Relaxed surfaces of W2Ti9O24 (C222)

Miller indices refer to the conventional cell with roughly a = 9.7 Å, b = 16.1 Å, c = 5.4 Å. A slab's termination, or an adsorbate's site, needn't be the most stable one. Unless it was free, the lattice is the bulk crystal's, which may come from another functional.

A (131) slab (72 O, 27 Ti and 6 W atoms), relaxed in r2SCAN+U with the first 35 atoms held:
105
Lattice="10.8388 0 0 -1.6024 10.9071 0 0 0 24.3634" pbc="T T F"
O 7.188 2.701 9.337
O -0.28 4.534 9.339
O 3.054 6.316 9.335
O -1.02 9.895 9.261
O 3.874 0.883 9.357
O 6.391 8.126 9.469
Ti 7.325 6.489 9.972
Ti 3.12 10.112 10.042
Ti 8.205 1.098 10.072
O 9.829 1.858 10.13
Ti 0.507 2.816 10.099
Ti 3.981 4.726 10.121
O 9.157 7.075 10.237
Ti -0.234 8.366 10.184
O 1.667 8.861 10.203
O 4.963 10.669 10.208
O 2.514 3.477 10.268
O 5.821 5.264 10.281
O 1.572 1.329 10.776
O 4.83 3.049 10.805
O 8.193 4.864 10.839
O 0.703 6.671 10.812
O 4.045 8.522 10.83
O 7.258 10.327 10.821
Ti 6.745 3.644 10.92
W 5.934 9.096 10.929
W 3.303 1.812 11.005
Ti -0.801 5.454 10.967
Ti 2.492 7.264 11.014
O 4.208 0.163 11.639
O 7.531 2.002 11.68
O 0.08 3.833 11.697
O 3.454 5.686 11.703
O 6.788 7.505 11.753
O -0.593 9.049 11.803
O 7.353 6.397 5.343
O 2.863 10.436 5.823
O 8.018 1.414 5.87
O 0.456 3.239 5.87
O 3.766 5.029 5.92
O -0.341 8.711 5.908
O 5.551 9.693 6.22
O 3.172 2.202 6.448
O 2.316 7.582 6.417
O 6.458 3.935 6.495
O 9.911 5.827 6.521
O 10.697 0.435 6.562
Ti 1.239 1.844 6.646
Ti 7.873 5.454 6.559
Ti 0.384 7.18 6.65
Ti 3.884 9.088 6.582
Ti 6.987 10.757 6.641
Ti 4.65 3.473 6.715
O 8.149 9.237 7.207
O 2.146 0.04 7.281
Ti 4.015 0.551 7.26
O 5.483 1.822 7.271
Ti 7.425 2.405 7.296
O 8.9 3.592 7.263
O 1.407 5.522 7.321
W 3.239 6.076 7.33
O 4.534 7.315 7.273
Ti -0.201 4.224 7.376
W -0.967 9.71 7.416
O 3.371 9.872 8.129
O 8.163 0.662 8.196
O 0.854 2.616 8.207
O 4.144 4.414 8.2
O -0.018 7.987 8.189
O 7.496 6.098 8.263
O 3.232 2.077 12.786
O 6.409 3.991 12.856
O 9.819 5.753 12.872
O 2.428 7.654 12.876
O 5.652 9.379 12.863
Ti 7.315 2.186 13.62
Ti -0.745 9.305 13.572
Ti 0.124 4.132 13.68
O 1.74 4.933 13.68
O 5.253 6.507 13.709
O 5.879 1.074 13.821
Ti 3.237 5.925 13.808
Ti 6.656 7.811 13.766
O 9.128 2.868 13.869
O 8.495 8.168 13.874
O 0.944 10.05 13.93
Ti 3.894 0.656 14.043
O 9.145 10.776 14.21
O 0.663 2.507 14.424
W 6.069 4.793 14.437
Ti 1.989 8.439 14.439
Ti 5.154 10.208 14.417
O 8.188 0.694 14.477
Ti 9.485 6.472 14.469
O 0.048 7.825 14.574
O 3.358 9.754 14.673
W 10.052 1.435 14.823
O 4.325 4.567 14.816
O 7.443 6.08 14.768
O 6.8 3.37 15.245
O -0.58 5.068 15.212
O 2.771 6.99 15.229
O 6.062 8.852 15.2
O 3.589 1.286 15.496
O 9.967 1.472 16.514

A (131) slab (72 O, 27 Ti and 6 W atoms), relaxed in r2SCAN+U with the first 35 atoms held:
105
Lattice="10.8388 0 0 -1.6024 10.9071 0 0 0 24.3634" pbc="T T F"
O 7.353 6.397 5.346
O 2.863 10.436 5.826
O 8.018 1.414 5.873
O 0.456 3.239 5.873
O 3.766 5.029 5.923
O -0.341 8.711 5.911
O 5.551 9.693 6.223
O 2.316 7.582 6.42
O 3.172 2.202 6.451
O 6.458 3.935 6.499
O 9.911 5.827 6.524
O 10.697 0.435 6.565
Ti 1.239 1.844 6.649
Ti 7.873 5.454 6.562
Ti 3.884 9.088 6.585
Ti 6.987 10.757 6.644
Ti 4.65 3.473 6.718
Ti 0.384 7.18 6.653
O 8.149 9.237 7.211
O 2.146 0.04 7.284
Ti 4.015 0.551 7.263
O 5.483 1.822 7.274
Ti 7.425 2.405 7.299
O 8.9 3.592 7.266
O 1.407 5.522 7.324
W 3.239 6.076 7.333
O 4.534 7.315 7.276
Ti -0.201 4.224 7.379
W -0.967 9.71 7.42
O 3.371 9.872 8.132
O 8.163 0.662 8.199
O 0.854 2.616 8.21
O 4.144 4.414 8.203
O -0.018 7.987 8.193
O 7.496 6.098 8.266
O -1.027 9.898 9.25
O 3.829 0.901 9.332
O 7.173 2.7 9.28
O -0.252 4.559 9.329
O 3.055 6.31 9.304
O 6.41 8.247 9.383
Ti 7.318 6.538 9.928
Ti 8.18 1.127 10.144
O 9.788 1.91 10.122
Ti 3.076 10.255 10.084
Ti 0.498 2.876 10.189
Ti 3.92 4.78 10.245
O 5.782 5.322 10.247
O 1.647 8.923 10.201
O 2.481 3.523 10.297
O 9.139 7.151 10.258
Ti -0.281 8.472 10.266
O 4.917 10.761 10.271
Ti 6.72 3.674 10.735
O 4.805 3.079 10.793
O 8.176 4.903 10.759
O 0.691 6.737 10.844
O 4.05 8.54 10.75
O 1.529 1.38 10.869
Ti -0.803 5.474 10.872
Ti 2.482 7.315 10.914
W 5.902 9.106 10.854
O 7.217 10.405 10.902
W 3.284 1.831 11.091
O 4.146 0.21 11.647
O 7.477 2.148 11.726
O 0.023 3.9 11.725
O 3.432 5.771 11.728
O 6.722 7.677 11.784
O -0.651 9.228 11.856
O 3.213 2.169 12.841
O 6.361 4.178 12.755
O 9.738 5.848 12.815
O 2.411 7.786 12.818
O 5.537 9.524 12.854
Ti 7.251 2.375 13.635
Ti -0.817 9.488 13.626
Ti 0.024 4.291 13.732
O 1.639 5.091 13.661
Ti 3.139 6.072 13.82
O 5.152 6.717 13.766
Ti 6.568 8.019 13.823
O 5.798 1.253 13.862
O 9.06 3.041 13.896
O 8.421 8.368 13.892
O 0.877 10.236 13.98
Ti 3.843 0.799 14.204
O 10.694 0.036 14.343
W 5.988 4.969 14.31
Ti 9.388 6.634 14.366
Ti 1.927 8.587 14.357
Ti 5.074 10.388 14.366
O 8.123 0.868 14.457
O 0.576 2.681 14.51
O -0.011 7.972 14.493
O 4.237 4.668 14.663
O 7.38 6.249 14.663
O 3.281 9.915 14.673
W 9.959 1.605 14.888
O 6.717 3.582 15.193
O -0.671 5.271 15.2
O 2.656 7.151 15.213
O 6.005 9.065 15.219
O 3.539 1.427 15.653
O 9.817 1.672 16.573

A (131) slab with H added as an adsorbate (1 H, 72 O, 27 Ti and 6 W atoms), relaxed in r2SCAN+U with the first 35 atoms held:
106
Lattice="10.8388 0 0 -1.6024 10.9071 0 0 0 24.3634" pbc="T T F"
O 9.967 1.472 5.346
O 3.589 1.286 6.364
O 6.8 3.37 6.615
O -0.58 5.068 6.649
O 2.771 6.99 6.631
O 6.062 8.852 6.66
W 10.052 1.435 7.037
O 4.325 4.567 7.044
O 7.443 6.08 7.092
O 3.358 9.754 7.187
O 0.048 7.825 7.287
O 8.188 0.694 7.383
O 0.663 2.507 7.437
W 6.069 4.793 7.423
Ti 9.485 6.472 7.391
Ti 1.989 8.439 7.422
Ti 5.154 10.208 7.444
O 9.145 10.776 7.65
Ti 3.894 0.656 7.817
O 0.944 10.05 7.931
O 5.879 1.074 8.039
O 9.128 2.868 7.991
O 8.495 8.168 7.986
Ti 3.237 5.925 8.052
Ti 6.656 7.811 8.094
Ti 7.315 2.186 8.241
Ti 0.124 4.132 8.18
O 1.74 4.933 8.18
O 5.253 6.507 8.151
Ti -0.745 9.305 8.289
O 6.409 3.991 9.004
O 9.819 5.753 8.989
O 2.428 7.654 8.984
O 5.652 9.379 8.997
O 3.232 2.077 9.074
O 7.519 2.023 10.148
O 0.082 3.806 10.13
O 3.477 5.671 10.126
O 6.8 7.514 10.122
O -0.626 9.116 10.069
O 4.191 0.124 10.209
W 3.308 1.744 10.827
Ti 2.529 7.215 10.909
O 1.572 1.261 11.044
Ti -0.748 5.384 10.962
O 0.726 6.641 11.027
W 5.945 9.02 10.988
O 7.275 10.291 10.964
O 4.853 2.986 11.086
Ti 6.759 3.56 11.105
O 8.205 4.821 11.065
O 4.091 8.445 11.07
O 2.517 3.434 11.563
Ti 3.971 4.694 11.601
O 5.834 5.23 11.611
O 9.174 7.042 11.617
Ti -0.229 8.358 11.639
O 4.97 10.649 11.574
Ti 8.222 1.033 11.689
O 9.825 1.817 11.693
Ti 0.52 2.788 11.664
O 1.687 8.828 11.661
Ti 3.112 10.141 11.736
Ti 7.36 6.454 11.832
O 3.88 0.785 12.547
O -0.204 4.448 12.533
O 6.448 8.126 12.462
O 7.225 2.604 12.582
O 3.114 6.204 12.579
O -1.01 9.718 12.749
O 8.248 0.541 13.615
O 0.889 2.464 13.595
O 4.192 4.26 13.608
O 7.591 5.989 13.618
O 0.069 7.819 13.682
O 3.455 9.756 13.679
Ti -0.065 4.049 14.513
W 3.358 5.9 14.537
Ti 4.119 0.378 14.628
Ti 7.499 2.224 14.595
O 8.956 3.485 14.608
O 1.501 5.313 14.605
O 4.677 7.125 14.631
W -0.879 9.502 14.576
O 5.599 1.637 14.658
O 0.628 10.735 14.687
O 8.243 8.993 14.859
Ti 1.324 1.657 15.125
Ti 4.704 3.325 15.075
Ti 7.993 5.218 15.129
Ti 0.5 6.983 15.174
Ti 3.986 8.92 15.192
Ti 7.08 10.602 15.152
O 10.756 0.26 15.277
O 3.237 2.053 15.314
O 6.566 3.828 15.284
O 9.962 5.662 15.298
O 2.421 7.431 15.376
O 5.658 9.51 15.572
O 3.896 4.834 15.943
O 8.125 1.225 15.99
O 0.544 3.029 15.971
O -0.215 8.473 16.027
O 2.988 10.247 16.03
H 7.258 7.216 16.269
O 7.456 6.293 16.479

A (131) slab with H added as an adsorbate (1 H, 72 O, 27 Ti and 6 W atoms, net moment 1 μB), relaxed in r2SCAN+U with the first 35 atoms held:
106
Lattice="10.8388 0 0 -1.6024 10.9071 0 0 0 24.3634" pbc="T T F"
O 9.967 1.472 5.346
O 3.589 1.286 6.364
O 6.8 3.37 6.615
O -0.58 5.068 6.649
O 2.771 6.99 6.631
O 6.062 8.852 6.66
W 10.052 1.435 7.037
O 4.325 4.567 7.044
O 7.443 6.08 7.092
O 3.358 9.754 7.187
O 0.048 7.825 7.287
O 8.188 0.694 7.383
O 0.663 2.507 7.437
W 6.069 4.793 7.423
Ti 9.485 6.472 7.391
Ti 1.989 8.439 7.422
Ti 5.154 10.208 7.444
O 9.145 10.776 7.65
Ti 3.894 0.656 7.817
O 0.944 10.05 7.931
O 5.879 1.074 8.039
O 9.128 2.868 7.991
O 8.495 8.168 7.986
Ti 3.237 5.925 8.052
Ti 6.656 7.811 8.094
Ti 7.315 2.186 8.241
Ti 0.124 4.132 8.18
O 1.74 4.933 8.18
O 5.253 6.507 8.151
Ti -0.745 9.305 8.289
O 6.409 3.991 9.004
O 9.819 5.753 8.989
O 2.428 7.654 8.984
O 5.652 9.379 8.997
O 3.232 2.077 9.074
O 7.516 2.014 10.144
O 0.087 3.806 10.129
O 3.461 5.672 10.15
O 6.799 7.535 10.102
O -0.614 9.117 10.063
O 4.183 0.123 10.211
W 3.313 1.753 10.829
Ti 2.534 7.203 10.93
O 1.571 1.277 11.045
O 8.21 4.804 11.026
Ti -0.766 5.378 10.968
O 0.747 6.628 11.034
W 5.95 9.012 10.985
O 7.275 10.285 10.972
O 4.849 2.984 11.085
Ti 6.753 3.555 11.098
O 4.084 8.449 11.059
O 2.519 3.441 11.577
Ti 3.971 4.708 11.649
O 5.83 5.222 11.575
O 9.185 7.036 11.587
Ti -0.227 8.357 11.636
O 4.968 10.649 11.572
Ti 8.221 1.033 11.694
O 9.826 1.813 11.68
Ti 0.518 2.791 11.662
O 1.694 8.816 11.675
Ti 3.116 10.143 11.736
Ti 7.363 6.427 11.86
O 3.874 0.784 12.543
O -0.24 4.446 12.521
O 6.43 8.118 12.458
O 7.219 2.605 12.571
O 3.167 6.242 12.613
O -0.958 9.744 12.719
O 7.583 5.929 13.533
O 8.251 0.553 13.612
O 0.863 2.478 13.603
O 4.238 4.208 13.612
O 0 7.788 13.667
O 3.455 9.759 13.684
Ti -0.132 4.042 14.534
Ti 4.101 0.389 14.615
O 5.579 1.64 14.612
Ti 7.513 2.246 14.603
O 8.953 3.451 14.569
O 1.406 5.307 14.571
W 3.29 5.878 14.629
W -0.878 9.515 14.555
O 0.624 10.764 14.652
O 8.239 9.037 14.768
O 4.835 7.154 14.869
Ti 1.317 1.673 15.127
Ti 4.72 3.303 15.061
Ti 7.89 5.328 15.228
Ti 0.453 6.963 15.156
Ti 3.986 8.966 15.218
Ti 7.088 10.622 15.152
O 10.773 0.269 15.301
O 3.229 2.049 15.342
O 6.547 3.795 15.346
H 5.728 6.925 15.28
O 2.422 7.468 15.31
O 9.905 5.675 15.385
O 5.648 9.587 15.577
O 8.137 1.254 15.991
O 0.513 3.032 15.979
O 3.828 4.809 15.979
O -0.205 8.502 15.999
O 2.975 10.268 16.039
O 7.039 6.401 16.163

A (131) slab with H added as an adsorbate (1 H, 72 O, 27 Ti and 6 W atoms, net moment 1 μB), relaxed in r2SCAN+U with the first 35 atoms held:
106
Lattice="10.8388 0 0 -1.6024 10.9071 0 0 0 24.3634" pbc="T T F"
O 9.967 1.472 5.346
O 3.589 1.286 6.364
O 6.8 3.37 6.615
O -0.58 5.068 6.649
O 2.771 6.99 6.631
O 6.062 8.852 6.66
W 10.052 1.435 7.037
O 4.325 4.567 7.044
O 7.443 6.08 7.092
O 3.358 9.754 7.187
O 0.048 7.825 7.287
O 8.188 0.694 7.383
O 0.663 2.507 7.437
W 6.069 4.793 7.423
Ti 9.485 6.472 7.391
Ti 1.989 8.439 7.422
Ti 5.154 10.208 7.444
O 9.145 10.776 7.65
Ti 3.894 0.656 7.817
O 0.944 10.05 7.931
O 5.879 1.074 8.039
O 9.128 2.868 7.991
O 8.495 8.168 7.986
Ti 3.237 5.925 8.052
Ti 6.656 7.811 8.094
Ti 7.315 2.186 8.241
Ti 0.124 4.132 8.18
O 1.74 4.933 8.18
O 5.253 6.507 8.151
Ti -0.745 9.305 8.289
O 6.409 3.991 9.004
O 9.819 5.753 8.989
O 2.428 7.654 8.984
O 5.652 9.379 8.997
O 3.232 2.077 9.074
O 7.518 2.015 10.149
O 0.081 3.807 10.132
O 3.478 5.674 10.118
O 6.793 7.536 10.11
O -0.624 9.109 10.064
O 4.182 0.114 10.232
W 3.317 1.726 10.828
Ti 2.521 7.223 10.901
O 1.563 1.269 11.029
Ti -0.77 5.375 10.973
O 0.742 6.626 11.018
W 5.945 9.003 10.99
O 7.266 10.292 10.953
O 4.857 2.985 11.07
Ti 6.761 3.56 11.109
O 8.217 4.803 11.061
O 4.09 8.437 11.081
O 2.52 3.436 11.566
Ti 3.971 4.684 11.585
O 5.836 5.218 11.603
O 9.191 7.033 11.617
Ti -0.222 8.351 11.634
O 1.694 8.807 11.648
O 4.968 10.64 11.619
Ti 8.231 1.027 11.68
O 9.831 1.813 11.688
Ti 0.534 2.781 11.654
Ti 3.117 10.147 11.81
Ti 7.366 6.43 11.928
O 3.867 0.819 12.542
O -0.224 4.445 12.533
O 6.452 8.137 12.471
O 7.23 2.602 12.583
O 3.111 6.196 12.569
O -0.886 9.76 12.733
O 8.292 0.546 13.615
O 0.896 2.469 13.592
O 4.213 4.271 13.599
O 7.58 5.981 13.599
O 0.048 7.795 13.683
O 3.322 9.755 13.722
Ti -0.125 4.027 14.52
W 3.345 5.888 14.526
O 5.601 1.674 14.587
Ti 7.492 2.243 14.596
O 8.975 3.406 14.611
O 1.483 5.294 14.585
O 4.678 7.074 14.643
W -0.806 9.494 14.563
Ti 4.167 0.369 14.659
O 8.314 9.016 14.77
O 0.649 10.764 14.757
Ti 1.364 1.689 15.122
Ti 4.717 3.33 15.069
Ti 7.226 10.679 15.141
Ti 0.482 6.94 15.177
O 10.774 0.276 15.275
O 3.255 2.092 15.34
Ti 7.923 5.327 15.302
Ti 3.912 8.853 15.31
O 6.552 3.805 15.358
O 9.958 5.633 15.365
O 2.395 7.399 15.356
H 6.39 8.447 15.632
O 5.916 9.301 15.651
O 3.86 4.826 15.935
O 8.073 1.176 15.996
O 0.54 3.025 15.975
O -0.173 8.467 16.021
O 3.127 10.373 16.093
O 7.342 6.402 16.386

A (131) slab with H added as an adsorbate (1 H, 72 O, 27 Ti and 6 W atoms, net moment 1 μB), relaxed in r2SCAN+U with the first 35 atoms held:
106
Lattice="10.8388 0 0 -1.6024 10.9071 0 0 0 24.3634" pbc="T T F"
O 9.967 1.472 5.346
O 3.589 1.286 6.364
O 6.8 3.37 6.615
O -0.58 5.068 6.649
O 2.771 6.99 6.631
O 6.062 8.852 6.66
W 10.052 1.435 7.037
O 4.325 4.567 7.044
O 7.443 6.08 7.092
O 3.358 9.754 7.187
O 0.048 7.825 7.287
O 8.188 0.694 7.383
O 0.663 2.507 7.437
W 6.069 4.793 7.423
Ti 9.485 6.472 7.391
Ti 1.989 8.439 7.422
Ti 5.154 10.208 7.444
O 9.145 10.776 7.65
Ti 3.894 0.656 7.817
O 0.944 10.05 7.931
O 5.879 1.074 8.039
O 9.128 2.868 7.991
O 8.495 8.168 7.986
Ti 3.237 5.925 8.052
Ti 6.656 7.811 8.094
Ti 7.315 2.186 8.241
Ti 0.124 4.132 8.18
O 1.74 4.933 8.18
O 5.253 6.507 8.151
Ti -0.745 9.305 8.289
O 6.409 3.991 9.004
O 9.819 5.753 8.989
O 2.428 7.654 8.984
O 5.652 9.379 8.997
O 3.232 2.077 9.074
O 0.078 3.798 10.127
O 3.473 5.678 10.118
O 6.797 7.536 10.106
O -0.616 9.109 10.07
O 4.189 0.121 10.197
O 7.519 2.018 10.153
W 3.313 1.746 10.829
Ti 2.512 7.224 10.907
O 1.571 1.263 11.047
O 8.214 4.801 11.044
Ti -0.766 5.37 10.967
O 0.735 6.634 11.007
W 5.955 9.016 10.987
O 7.27 10.301 10.957
O 4.855 2.987 11.077
Ti 6.761 3.556 11.103
O 4.091 8.442 11.073
O 2.52 3.438 11.553
Ti 3.97 4.702 11.592
O 5.832 5.227 11.589
O 9.188 7.023 11.594
O 1.685 8.829 11.638
O 4.969 10.651 11.575
Ti 8.218 1.032 11.713
O 9.825 1.814 11.701
Ti 0.522 2.78 11.661
Ti -0.246 8.341 11.66
Ti 3.117 10.147 11.726
Ti 7.359 6.432 11.887
O 3.89 0.798 12.524
O -0.211 4.452 12.523
O 6.464 8.145 12.465
O 7.224 2.616 12.585
O 3.105 6.198 12.557
O -1.149 9.663 12.757
O 8.241 0.554 13.633
O 0.905 2.479 13.581
O 4.209 4.278 13.603
O 7.602 5.973 13.561
O 0.138 7.788 13.631
O 3.427 9.763 13.676
Ti -0.096 4.066 14.528
W 3.344 5.909 14.54
Ti 4.114 0.385 14.633
O 5.59 1.685 14.611
Ti 7.512 2.272 14.613
O 8.986 3.437 14.595
O 1.518 5.32 14.59
O 4.658 7.136 14.559
W -0.892 9.563 14.562
O 0.664 10.782 14.643
Ti 1.327 1.668 15.103
Ti 4.721 3.334 15.068
Ti 7.965 5.335 15.241
Ti 0.491 7.036 15.168
Ti 3.956 8.92 15.186
O 8.144 8.925 15.157
Ti 7.037 10.629 15.198
O 10.715 0.288 15.251
O 3.246 2.083 15.336
O 9.977 5.658 15.312
O 6.559 3.844 15.357
O 2.437 7.433 15.402
H 7.88 8.048 15.573
O 5.607 9.543 15.554
O 3.903 4.867 15.938
O 8.074 1.242 16.02
O 0.544 3.038 15.961
O -0.192 8.493 16.024
O 2.983 10.261 16.032
O 7.532 6.573 16.249

A (131) slab with H added as an adsorbate (1 H, 72 O, 27 Ti and 6 W atoms), relaxed in r2SCAN+U with the first 35 atoms held:
106
Lattice="10.8388 0 0 -1.6024 10.9071 0 0 0 24.3634" pbc="T T F"
O 9.967 1.472 5.346
O 3.589 1.286 6.364
O 6.8 3.37 6.615
O -0.58 5.068 6.649
O 2.771 6.99 6.631
O 6.062 8.852 6.66
W 10.052 1.435 7.037
O 4.325 4.567 7.044
O 7.443 6.08 7.092
O 3.358 9.754 7.187
O 0.048 7.825 7.287
O 8.188 0.694 7.383
O 0.663 2.507 7.437
W 6.069 4.793 7.423
Ti 9.485 6.472 7.391
Ti 1.989 8.439 7.422
Ti 5.154 10.208 7.444
O 9.145 10.776 7.65
Ti 3.894 0.656 7.817
O 0.944 10.05 7.931
O 5.879 1.074 8.039
O 9.128 2.868 7.991
O 8.495 8.168 7.986
Ti 3.237 5.925 8.052
Ti 6.656 7.811 8.094
Ti 7.315 2.186 8.241
Ti 0.124 4.132 8.18
O 1.74 4.933 8.18
O 5.253 6.507 8.151
Ti -0.745 9.305 8.289
O 6.409 3.991 9.004
O 9.819 5.753 8.989
O 2.428 7.654 8.984
O 5.652 9.379 8.997
O 3.232 2.077 9.074
O 0.084 3.813 10.134
O 3.485 5.674 10.12
O 6.803 7.506 10.142
O -0.637 9.106 10.065
O 4.196 0.125 10.204
O 7.521 2.035 10.15
W 3.307 1.743 10.827
Ti 2.532 7.216 10.906
O 7.269 10.321 10.933
O 1.573 1.26 11.036
Ti -0.73 5.386 10.974
O 0.727 6.638 11.026
W 5.92 9.07 10.983
O 4.859 2.983 11.09
Ti 6.75 3.55 11.119
O 8.202 4.839 11.129
O 4.08 8.458 11.052
O 2.521 3.434 11.557
Ti 3.974 4.698 11.599
O 5.838 5.238 11.62
O 9.172 7.04 11.642
Ti -0.231 8.365 11.645
O 1.68 8.831 11.649
O 4.964 10.661 11.588
Ti 8.243 1.049 11.698
O 9.835 1.832 11.689
Ti 0.537 2.796 11.671
Ti 7.348 6.49 11.742
Ti 3.089 10.141 11.74
O 6.44 8.173 12.447
O 3.869 0.784 12.54
O -0.192 4.445 12.538
O 7.23 2.606 12.587
O 3.121 6.198 12.57
O -0.989 9.724 12.739
O 8.278 0.54 13.61
O 0.902 2.45 13.596
O 4.193 4.246 13.598
O 0.087 7.82 13.679
O 3.428 9.735 13.676
O 7.407 6.264 13.762
H 6.94 7.054 14.085
Ti -0.077 4.031 14.521
W 3.367 5.879 14.534
Ti 4.118 0.362 14.64
O 5.594 1.61 14.625
Ti 7.514 2.211 14.608
O 8.986 3.433 14.626
O 1.529 5.305 14.592
O 4.685 7.118 14.594
W -0.871 9.487 14.574
O 0.634 10.728 14.68
O 8.253 8.973 14.812
Ti 1.333 1.648 15.13
Ti 4.722 3.299 15.059
Ti 7.094 10.587 15.147
Ti 0.521 6.975 15.173
Ti 3.981 8.904 15.187
O 10.765 0.24 15.286
O 3.245 2.036 15.327
O 6.548 3.781 15.26
Ti 8.008 5.216 15.308
O 10.004 5.66 15.277
O 2.443 7.412 15.389
O 5.655 9.504 15.504
O 3.916 4.823 15.931
O 8.113 1.192 15.996
O 0.562 3.023 15.975
O -0.205 8.467 16.02
O 2.998 10.231 16.036
O 7.602 5.943 16.692

A (131) slab with H added as an adsorbate (1 H, 72 O, 27 Ti and 6 W atoms, net moment 1 μB), relaxed in r2SCAN+U with the first 35 atoms held:
106
Lattice="10.8388 0 0 -1.6024 10.9071 0 0 0 24.3634" pbc="T T F"
O 9.967 1.472 5.346
O 3.589 1.286 6.364
O 6.8 3.37 6.615
O -0.58 5.068 6.649
O 2.771 6.99 6.631
O 6.062 8.852 6.66
W 10.052 1.435 7.037
O 4.325 4.567 7.044
O 7.443 6.08 7.092
O 3.358 9.754 7.187
O 0.048 7.825 7.287
O 8.188 0.694 7.383
O 0.663 2.507 7.437
W 6.069 4.793 7.423
Ti 9.485 6.472 7.391
Ti 1.989 8.439 7.422
Ti 5.154 10.208 7.444
O 9.145 10.776 7.65
Ti 3.894 0.656 7.817
O 0.944 10.05 7.931
O 5.879 1.074 8.039
O 9.128 2.868 7.991
O 8.495 8.168 7.986
Ti 3.237 5.925 8.052
Ti 6.656 7.811 8.094
Ti 7.315 2.186 8.241
Ti 0.124 4.132 8.18
O 1.74 4.933 8.18
O 5.253 6.507 8.151
Ti -0.745 9.305 8.289
O 6.409 3.991 9.004
O 9.819 5.753 8.989
O 2.428 7.654 8.984
O 5.652 9.379 8.997
O 3.232 2.077 9.074
O 0.072 3.804 10.125
O 3.471 5.677 10.129
O 6.794 7.517 10.119
O -0.635 9.124 10.066
O 4.187 0.131 10.208
O 7.508 2.023 10.151
W 3.312 1.754 10.83
Ti 2.52 7.207 10.922
O 1.57 1.269 11.043
Ti -0.755 5.378 10.969
O 0.717 6.644 11.011
W 5.938 9.018 10.988
O 7.265 10.289 10.957
O 4.846 2.996 11.098
Ti 6.744 3.553 11.114
O 8.198 4.818 11.062
O 4.081 8.45 11.062
O 2.511 3.446 11.555
Ti 3.949 4.717 11.641
O 5.83 5.231 11.623
O 9.169 7.033 11.607
Ti -0.243 8.364 11.639
O 4.963 10.647 11.57
Ti 8.217 1.028 11.698
O 9.818 1.815 11.683
Ti 0.518 2.781 11.657
O 1.674 8.832 11.651
Ti 3.102 10.145 11.738
Ti 7.354 6.444 11.849
O 3.875 0.796 12.539
O -0.207 4.456 12.513
O 3.086 6.25 12.541
O 6.446 8.129 12.459
O 7.213 2.602 12.584
O -1.068 9.687 12.736
O 8.238 0.525 13.603
O 0.878 2.469 13.579
O 4.127 4.332 13.636
O 7.603 5.989 13.612
O 0.062 7.816 13.673
O 3.438 9.761 13.672
Ti -0.057 4.042 14.525
Ti 4.1 0.392 14.636
Ti 7.492 2.237 14.613
O 8.991 3.476 14.564
O 1.493 5.328 14.578
W 3.365 5.904 14.569
O 4.66 7.161 14.573
W -0.905 9.486 14.572
O 0.595 10.704 14.633
O 5.603 1.615 14.693
O 8.212 8.988 14.869
Ti 1.315 1.631 15.103
Ti 4.706 3.314 15.139
Ti 8.003 5.207 15.135
Ti 7.055 10.591 15.147
Ti 0.502 6.984 15.167
Ti 3.952 8.924 15.184
O 10.743 0.245 15.277
O 3.177 1.992 15.315
O 6.65 3.822 15.309
O 9.969 5.651 15.32
O 2.401 7.45 15.397
O 5.622 9.529 15.589
O 8.145 1.233 15.986
O 0.54 3.024 15.956
O 3.887 4.93 15.986
O -0.244 8.462 16.019
O 2.94 10.237 16.027
H 7.264 7.215 16.307
O 7.427 6.277 16.472

A (131) slab with H added as an adsorbate (1 H, 72 O, 27 Ti and 6 W atoms, net moment 1 μB), relaxed in r2SCAN+U with the first 35 atoms held:
106
Lattice="10.8388 0 0 -1.6024 10.9071 0 0 0 24.3634" pbc="T T F"
O 9.967 1.472 5.346
O 3.589 1.286 6.364
O 6.8 3.37 6.615
O -0.58 5.068 6.649
O 2.771 6.99 6.631
O 6.062 8.852 6.66
W 10.052 1.435 7.037
O 4.325 4.567 7.044
O 7.443 6.08 7.092
O 3.358 9.754 7.187
O 0.048 7.825 7.287
O 8.188 0.694 7.383
O 0.663 2.507 7.437
W 6.069 4.793 7.423
Ti 9.485 6.472 7.391
Ti 1.989 8.439 7.422
Ti 5.154 10.208 7.444
O 9.145 10.776 7.65
Ti 3.894 0.656 7.817
O 0.944 10.05 7.931
O 5.879 1.074 8.039
O 9.128 2.868 7.991
O 8.495 8.168 7.986
Ti 3.237 5.925 8.052
Ti 6.656 7.811 8.094
Ti 7.315 2.186 8.241
Ti 0.124 4.132 8.18
O 1.74 4.933 8.18
O 5.253 6.507 8.151
Ti -0.745 9.305 8.289
O 6.409 3.991 9.004
O 9.819 5.753 8.989
O 2.428 7.654 8.984
O 5.652 9.379 8.997
O 3.232 2.077 9.074
O 7.513 2.027 10.148
O 0.076 3.81 10.125
O 3.472 5.678 10.127
O 6.797 7.521 10.122
O -0.63 9.119 10.067
O 4.189 0.127 10.198
W 3.314 1.754 10.832
Ti 2.529 7.205 10.939
O 1.568 1.274 11.038
Ti -0.758 5.385 10.97
O 0.724 6.64 11.027
W 5.94 9.028 10.989
O 7.268 10.299 10.954
O 4.85 2.998 11.08
Ti 6.738 3.562 11.106
O 8.194 4.833 11.053
O 4.086 8.45 11.066
O 2.51 3.448 11.554
Ti 3.949 4.721 11.632
O 5.832 5.24 11.611
O 9.171 7.041 11.615
Ti -0.235 8.373 11.646
O 4.968 10.655 11.571
Ti 8.22 1.04 11.69
O 9.825 1.815 11.679
Ti 0.523 2.785 11.65
O 1.683 8.827 11.66
Ti 3.103 10.154 11.736
Ti 7.351 6.455 11.832
O 3.873 0.802 12.521
O -0.241 4.443 12.51
O 6.455 8.145 12.458
O 7.217 2.613 12.573
O 3.106 6.222 12.558
O -1.015 9.722 12.74
O 8.254 0.561 13.611
O 0.885 2.478 13.584
O 4.201 4.222 13.604
O 7.584 6.008 13.613
O 0.058 7.828 13.679
O 3.451 9.784 13.672
Ti -0.064 4.065 14.519
O 1.426 5.312 14.537
Ti 7.495 2.238 14.605
O 8.939 3.507 14.583
W 3.335 5.904 14.619
O 4.683 7.219 14.605
W -0.868 9.506 14.58
Ti 4.132 0.351 14.672
O 5.602 1.643 14.65
O 0.625 10.749 14.66
O 8.25 9.019 14.863
Ti 1.336 1.668 15.109
Ti 4.7 3.32 15.055
Ti 7.98 5.224 15.125
Ti 0.495 6.972 15.166
Ti 4.05 8.895 15.154
Ti 7.106 10.632 15.153
O 10.773 0.277 15.287
O 3.234 2.054 15.338
O 6.563 3.831 15.295
O 9.94 5.664 15.322
O 2.397 7.423 15.414
O 5.681 9.574 15.583
O 8.149 1.265 15.989
O 0.534 3.034 15.959
O 3.915 4.825 15.972
O -0.211 8.486 16.02
O 2.981 10.236 16.035
H 7.173 7.191 16.264
O 7.439 6.287 16.482
